Relaxed structures: monolayer GeSe on Au(100)

The learned potential PET-MAD placed the sheet on the contact. DFT then relaxed the sheet and the contact's outer planes.

The sheet on a slab of the contact (Au50Ge10Se10), relaxed in r2SCAN+rVV10:
70
Lattice="3.7683 4.6279 0 -11.3049 9.2557 0 0 0 27.344" pbc="T T F"
Au 0 0 7.106
Au -2.261 1.851 7.106
Au 1.884 2.314 7.106
Au -4.522 3.702 7.106
Au -0.377 4.165 7.106
Au -6.783 5.553 7.106
Au -2.638 6.016 7.106
Au -9.044 7.405 7.106
Au -4.899 7.867 7.106
Au -7.16 9.719 7.106
Au -0.188 2.083 9.062
Au -2.449 3.934 9.062
Au 1.696 4.396 9.062
Au -4.71 5.785 9.062
Au -0.565 6.248 9.062
Au -6.971 7.636 9.062
Au -2.826 8.099 9.062
Au -9.232 9.487 9.062
Au -5.087 9.95 9.062
Au -7.348 11.801 9.062
Au 0 0 11.044
Au -2.261 1.851 11.044
Au 1.884 2.314 11.044
Au -4.522 3.702 11.044
Au -0.377 4.165 11.044
Au -6.783 5.553 11.044
Au -2.638 6.016 11.044
Au -9.044 7.405 11.044
Au -4.899 7.867 11.044
Au -7.16 9.719 11.044
Au -0.188 2.083 13.031
Au -2.449 3.934 13.031
Au 1.696 4.396 13.031
Au -4.71 5.785 13.031
Au -0.565 6.248 13.031
Au -6.971 7.636 13.031
Au -2.826 8.099 13.031
Au -9.232 9.487 13.031
Au -5.087 9.95 13.031
Au -7.348 11.801 13.031
Au -2.261 1.869 14.976
Au -4.499 3.758 15.005
Au -0.372 4.176 15.018
Au -6.759 5.6 15.03
Au -2.613 6.07 15.007
Au -4.856 7.918 14.982
Au -9.431 11.531 14.969
Au -5.322 11.947 14.98
Au -7.552 13.854 15.05
Au -7.216 9.62 15.102
Ge -4.205 3.654 17.522
Ge -0.352 3.825 17.529
Ge -4.141 8.287 17.468
Ge -7.716 8.541 17.476
Ge -7.773 13.229 17.521
Se -2.225 2.053 17.738
Se 1.646 2.233 17.709
Se -5.881 11.536 17.723
Se -2.301 6.534 17.751
Se -6.045 6.624 17.784
Se -4.167 9.041 20.048
Se -7.79 9.238 20.02
Se -4.192 4.334 20.071
Se -0.339 4.434 20.083
Se 3.519 4.583 20.06
Ge -9.667 10.92 20.243
Ge -2.313 6.041 20.279
Ge -6.048 6.059 20.292
Ge 1.537 6.179 20.271
Ge -5.888 10.861 20.26

The sheet on a slab of the contact (Au60Ge10Se10), relaxed in r2SCAN+rVV10:
80
Lattice="3.7683 4.6279 0 -11.3049 9.2557 0 0 0 29.3762" pbc="T T F"
Au -0.188 2.083 7.128
Au -2.449 3.934 7.128
Au 1.696 4.396 7.128
Au -4.71 5.785 7.128
Au -0.565 6.248 7.128
Au -6.971 7.636 7.128
Au -2.826 8.099 7.128
Au -9.232 9.487 7.128
Au -5.087 9.95 7.128
Au -7.348 11.801 7.128
Au 0 0 9.082
Au -2.261 1.851 9.082
Au 1.884 2.314 9.082
Au -4.522 3.702 9.082
Au -0.377 4.165 9.082
Au -6.783 5.553 9.082
Au -2.638 6.016 9.082
Au -9.044 7.405 9.082
Au -4.899 7.867 9.082
Au -7.16 9.719 9.082
Au -0.188 2.083 11.069
Au -2.449 3.934 11.069
Au 1.696 4.396 11.069
Au -4.71 5.785 11.069
Au -0.565 6.248 11.069
Au -6.971 7.636 11.069
Au -2.826 8.099 11.069
Au -9.232 9.487 11.069
Au -5.087 9.95 11.069
Au -7.348 11.801 11.069
Au 0 0 13.055
Au -2.261 1.851 13.055
Au 1.884 2.314 13.055
Au -4.522 3.702 13.055
Au -0.377 4.165 13.055
Au -6.783 5.553 13.055
Au -2.638 6.016 13.055
Au -9.044 7.405 13.055
Au -4.899 7.867 13.055
Au -7.16 9.719 13.055
Au -0.188 2.083 15.046
Au -2.449 3.934 15.046
Au 1.696 4.396 15.046
Au -4.71 5.785 15.046
Au -0.565 6.248 15.046
Au -6.971 7.636 15.046
Au -2.826 8.099 15.046
Au -9.232 9.487 15.046
Au -5.087 9.95 15.046
Au -7.348 11.801 15.046
Au -2.258 1.869 16.992
Au -4.503 3.756 17.021
Au -0.374 4.177 17.034
Au -6.761 5.595 17.045
Au -2.614 6.07 17.021
Au -4.858 7.916 17
Au -9.429 11.531 16.985
Au -5.32 11.948 16.998
Au -7.216 9.619 17.117
Au -7.553 13.852 17.064
Ge -4.202 3.661 19.535
Ge -0.349 3.827 19.541
Ge -4.14 8.296 19.48
Ge -7.717 8.545 19.489
Ge -7.771 13.228 19.533
Se 1.646 2.231 19.722
Se -5.882 11.534 19.735
Se -2.224 2.056 19.752
Se -2.299 6.541 19.767
Se -6.044 6.63 19.802
Se -7.788 9.242 22.04
Se -4.188 4.344 22.085
Se -0.336 4.44 22.097
Se 3.521 4.586 22.076
Se -4.163 9.053 22.069
Ge -2.31 6.048 22.297
Ge -6.045 6.069 22.312
Ge 1.541 6.182 22.289
Ge -9.666 10.923 22.26
Ge -5.889 10.867 22.277
